Relaxed structures: P-3m1 Tm2O2S(0001) on Fd-3m Si(111)

7 cells of Tm2O2S(0001) on 7 of Si(111), with [5-1-40] along [2-31]; the film is strained by +3.6% and +3.6% in the plane and −2.9% along its normal. The learned potential PET-MAD placed the film on the substrate, for up to three pairs of terminations. DFT then relaxed up to 6 Å on each side of the interface, with the rest of the substrate held and the rest of the film rigid, and the same atoms of each slab alone.

The interface (7 H, 42 O, 21 S, 112 Si and 42 Tm atoms), relaxed in r2SCAN+rVV10:
224
Lattice="-1.9202 9.9774 0 -7.6806 -6.6516 0 0 0 57.6" pbc="T T F"
H -5.749 -3.32 6.822
H -7.669 0.006 6.822
H -3.829 0.006 6.822
H -9.589 3.332 6.822
H -5.749 3.332 6.822
H -1.909 3.332 6.822
H -3.829 6.657 6.822
Si -5.752 -3.322 8.316
Si -7.672 0.004 8.316
Si -3.832 0.004 8.316
Si -9.592 3.33 8.316
Si -5.752 3.33 8.316
Si -1.911 3.33 8.316
Si -3.832 6.655 8.316
Si -7.673 -2.215 9.072
Si -3.833 -2.215 9.072
Si -5.753 1.111 9.072
Si -1.913 1.111 9.072
Si -7.673 4.437 9.072
Si -3.833 4.437 9.072
Si -1.912 7.763 9.072
Si -7.671 -2.214 11.421
Si -3.831 -2.214 11.421
Si -5.751 1.112 11.421
Si -1.911 1.112 11.421
Si -7.671 4.438 11.421
Si -3.831 4.438 11.421
Si -1.911 7.764 11.421
Si -7.671 -4.431 12.201
Si -5.751 -1.106 12.201
Si -1.911 -1.106 12.201
Si -7.671 2.22 12.201
Si -3.831 2.22 12.201
Si -5.751 5.546 12.201
Si -1.91 5.546 12.201
Si -7.681 -4.434 14.548
Si -5.76 -1.109 14.548
Si -1.92 -1.109 14.548
Si -7.681 2.217 14.548
Si -3.84 2.217 14.548
Si -5.76 5.543 14.548
Si -1.92 5.543 14.548
Si -5.76 -3.326 15.332
Si -7.681 0 15.332
Si -3.84 0 15.332
Si 0 0 15.332
Si -5.76 3.326 15.332
Si -1.92 3.326 15.332
Si -3.84 6.652 15.332
Si -5.76 -3.326 17.683
Si -7.681 0 17.683
Si -3.84 0 17.683
Si 0 0 17.683
Si -5.76 3.326 17.683
Si -1.92 3.326 17.683
Si -3.84 6.652 17.683
Si -7.681 -2.217 18.467
Si -3.84 -2.217 18.467
Si -5.76 1.109 18.467
Si -1.92 1.109 18.467
Si -7.681 4.434 18.467
Si -3.84 4.434 18.467
Si -1.92 7.76 18.467
Si -7.681 -2.217 20.819
Si -3.84 -2.217 20.819
Si -5.76 1.109 20.819
Si -1.92 1.109 20.819
Si -7.681 4.434 20.819
Si -3.84 4.434 20.819
Si -1.92 7.76 20.819
Si -7.681 -4.434 21.603
Si -5.76 -1.109 21.603
Si -1.92 -1.109 21.603
Si -7.681 2.217 21.603
Si -3.84 2.217 21.603
Si -5.76 5.543 21.603
Si -1.92 5.543 21.603
Si -7.681 -4.434 23.954
Si -5.76 -1.109 23.954
Si -1.92 -1.109 23.954
Si -7.681 2.217 23.954
Si -3.84 2.217 23.954
Si -5.76 5.543 23.954
Si -1.92 5.543 23.954
Si -5.76 -3.326 24.738
Si -7.681 0 24.738
Si -3.84 0 24.738
Si 0 0 24.738
Si -5.76 3.326 24.738
Si -1.92 3.326 24.738
Si -3.84 6.652 24.738
Si -5.796 -3.297 27.122
Si -3.838 -0.056 27.088
Si -7.665 -0.002 27.088
Si -0.009 0.015 27.075
Si -1.941 3.314 27.106
Si -5.78 3.35 27.092
Si -3.842 6.659 27.117
Si -5.721 1.124 27.805
Si -1.885 7.783 27.832
Si -7.746 -2.195 27.927
Si -1.946 1.075 27.851
Si -3.855 4.437 27.884
Si -7.713 4.457 27.869
Si -3.853 -2.269 27.961
Si -5.663 1.091 30.128
Si -1.898 0.985 30.194
Si -7.872 4.5 30.224
Si -1.854 7.874 30.179
Si -7.772 -2.153 30.298
Si -3.891 4.451 30.264
Si -3.9 -2.227 30.357
Si -7.506 2.273 30.899
Si -3.731 2.199 30.976
Si -5.91 5.432 31.04
Si -2.054 5.727 31.019
Si -7.886 -4.369 31.121
Si -1.875 -1.234 31.121
Si -5.846 -1.029 31.091
O -7.187 2.223 32.587
O -3.559 2.221 32.7
O -2.289 6.044 32.725
O -6.027 5.12 32.782
O -0.135 0.155 33.362
O -7.073 -2.739 33.508
O -3.693 -1.312 33.473
Tm -2.291 0.345 33.519
Tm -9.062 1.545 33.488
Tm -4.674 6.819 33.533
Tm -6.529 -4.811 33.615
Tm -5.406 3.009 33.624
Tm -1.436 4.157 33.59
Tm -5.736 -1.162 33.905
S -8.078 -0.531 35.342
S -3.871 4.594 35.261
S -4.566 0.908 35.371
S -1.017 2.172 35.421
S -7.462 3.173 35.448
S -3.35 8.31 35.437
S -4.931 -3.171 35.51
Tm -7.217 -2.73 37.207
Tm -3.65 -1.313 37.21
Tm -0.09 0.13 37.208
Tm -6.675 1.103 37.202
Tm -3.118 2.512 37.2
Tm -6.11 4.873 37.221
Tm -2.546 6.313 37.204
O -6.423 -4.779 37.741
O -5.853 -0.979 37.713
O -2.301 0.438 37.724
O -8.865 1.41 37.741
O -5.283 2.84 37.744
O -1.73 4.261 37.721
O -4.722 6.615 37.748
O -7.22 -2.718 39.39
O -3.654 -1.293 39.39
O -0.088 0.133 39.39
O -6.671 1.083 39.39
O -3.105 2.508 39.39
O -6.122 4.884 39.39
O -2.557 6.309 39.39
Tm -6.396 -4.777 39.914
Tm -5.848 -0.976 39.914
Tm -2.281 0.449 39.914
Tm -8.865 1.399 39.914
Tm -5.299 2.825 39.914
Tm -1.733 4.25 39.914
Tm -4.75 6.625 39.914
S -5.024 -3.035 41.701
S -8.042 -0.66 41.701
S -4.476 0.765 41.701
S -0.91 2.191 41.701
S -7.493 3.141 41.701
S -3.927 4.566 41.701
S -3.379 8.367 41.701
Tm -7.219 -2.719 43.489
Tm -3.653 -1.294 43.489
Tm -0.087 0.132 43.489
Tm -6.67 1.082 43.489
Tm -3.104 2.507 43.489
Tm -6.122 4.883 43.489
Tm -2.556 6.308 43.489
O -6.396 -4.778 44.013
O -5.848 -0.977 44.013
O -2.282 0.449 44.013
O -8.865 1.399 44.013
O -5.299 2.824 44.013
O -1.733 4.249 44.013
O -4.75 6.625 44.013
O -7.22 -2.718 45.678
O -3.654 -1.293 45.678
O -0.088 0.133 45.678
O -6.671 1.083 45.678
O -3.105 2.508 45.678
O -6.122 4.884 45.678
O -2.557 6.309 45.678
Tm -6.399 -4.779 46.256
Tm -5.851 -0.978 46.256
Tm -2.285 0.448 46.256
Tm -8.868 1.398 46.256
Tm -5.302 2.823 46.256
Tm -1.736 4.248 46.256
Tm -4.754 6.624 46.256
S -5.027 -3.035 48.112
S -8.045 -0.66 48.112
S -4.479 0.766 48.112
S -0.913 2.191 48.112
S -7.496 3.141 48.112
S -3.93 4.567 48.112
S -3.381 8.367 48.112
Tm -7.222 -2.721 49.977
Tm -3.656 -1.295 49.977
Tm -0.09 0.13 49.977
Tm -6.673 1.08 49.977
Tm -3.107 2.505 49.977
Tm -6.125 4.881 49.977
Tm -2.559 6.306 49.977
O -6.398 -4.779 50.545
O -5.849 -0.978 50.545
O -2.283 0.447 50.545
O -8.866 1.397 50.545
O -5.3 2.822 50.545
O -1.734 4.248 50.545
O -4.752 6.623 50.545

The strained slab of P-3m1 Tm2O2S(0001) alone (42 O, 21 S and 42 Tm atoms), relaxed in r2SCAN+rVV10:
105
Lattice="-1.9202 9.9774 0 -7.6806 -6.6516 0 0 0 32" pbc="T T F"
O -7.24 -2.706 7.376
O -3.674 -1.281 7.376
O -0.108 0.145 7.376
O -6.692 1.095 7.376
O -3.126 2.52 7.376
O -6.143 4.896 7.376
O -2.577 6.321 7.376
Tm -6.417 -4.764 7.918
Tm -5.869 -0.964 7.918
Tm -2.303 0.462 7.918
Tm -8.886 1.412 7.918
Tm -5.32 2.837 7.918
Tm -1.754 4.263 7.918
Tm -4.771 6.638 7.918
S -5.046 -3.023 9.72
S -8.063 -0.647 9.72
S -4.497 0.778 9.72
S -0.931 2.204 9.72
S -7.515 3.154 9.72
S -3.949 4.579 9.72
S -3.4 8.38 9.72
Tm -7.24 -2.706 11.52
Tm -3.674 -1.281 11.52
Tm -0.108 0.145 11.52
Tm -6.692 1.095 11.52
Tm -3.126 2.52 11.52
Tm -6.143 4.896 11.52
Tm -2.577 6.321 11.52
O -6.417 -4.765 12.05
O -5.869 -0.964 12.05
O -2.303 0.461 12.05
O -8.886 1.412 12.05
O -5.32 2.837 12.05
O -1.754 4.262 12.05
O -4.771 6.638 12.05
O -7.24 -2.706 13.709
O -3.674 -1.28 13.709
O -0.108 0.145 13.709
O -6.692 1.095 13.709
O -3.126 2.521 13.709
O -6.143 4.896 13.709
O -2.577 6.321 13.709
Tm -6.417 -4.765 14.233
Tm -5.868 -0.964 14.233
Tm -2.302 0.461 14.233
Tm -8.886 1.411 14.233
Tm -5.32 2.837 14.233
Tm -1.754 4.262 14.233
Tm -4.771 6.638 14.233
S -5.045 -3.023 16.02
S -8.063 -0.648 16.02
S -4.497 0.778 16.02
S -0.931 2.203 16.02
S -7.514 3.153 16.02
S -3.948 4.579 16.02
S -3.399 8.38 16.02
Tm -7.24 -2.707 17.807
Tm -3.674 -1.281 17.807
Tm -0.108 0.144 17.807
Tm -6.691 1.094 17.807
Tm -3.125 2.52 17.807
Tm -6.143 4.895 17.807
Tm -2.576 6.321 17.807
O -6.417 -4.765 18.331
O -5.868 -0.964 18.331
O -2.302 0.461 18.331
O -8.886 1.411 18.331
O -5.32 2.836 18.331
O -1.754 4.262 18.331
O -4.771 6.637 18.331
O -7.24 -2.706 19.997
O -3.674 -1.28 19.997
O -0.108 0.145 19.997
O -6.692 1.095 19.997
O -3.126 2.521 19.997
O -6.143 4.896 19.997
O -2.577 6.321 19.997
Tm -6.42 -4.766 20.574
Tm -5.872 -0.965 20.574
Tm -2.306 0.46 20.574
Tm -8.889 1.41 20.574
Tm -5.323 2.835 20.574
Tm -1.757 4.261 20.574
Tm -4.774 6.636 20.574
S -5.048 -3.023 22.43
S -8.066 -0.647 22.43
S -4.5 0.778 22.43
S -0.933 2.203 22.43
S -7.517 3.154 22.43
S -3.951 4.579 22.43
S -3.402 8.38 22.43
Tm -7.243 -2.709 24.295
Tm -3.677 -1.283 24.295
Tm -0.111 0.142 24.295
Tm -6.694 1.092 24.295
Tm -3.128 2.518 24.295
Tm -6.145 4.893 24.295
Tm -2.579 6.319 24.295
O -6.418 -4.767 24.864
O -5.87 -0.966 24.864
O -2.304 0.459 24.864
O -8.887 1.409 24.864
O -5.321 2.835 24.864
O -1.755 4.26 24.864
O -4.772 6.636 24.864
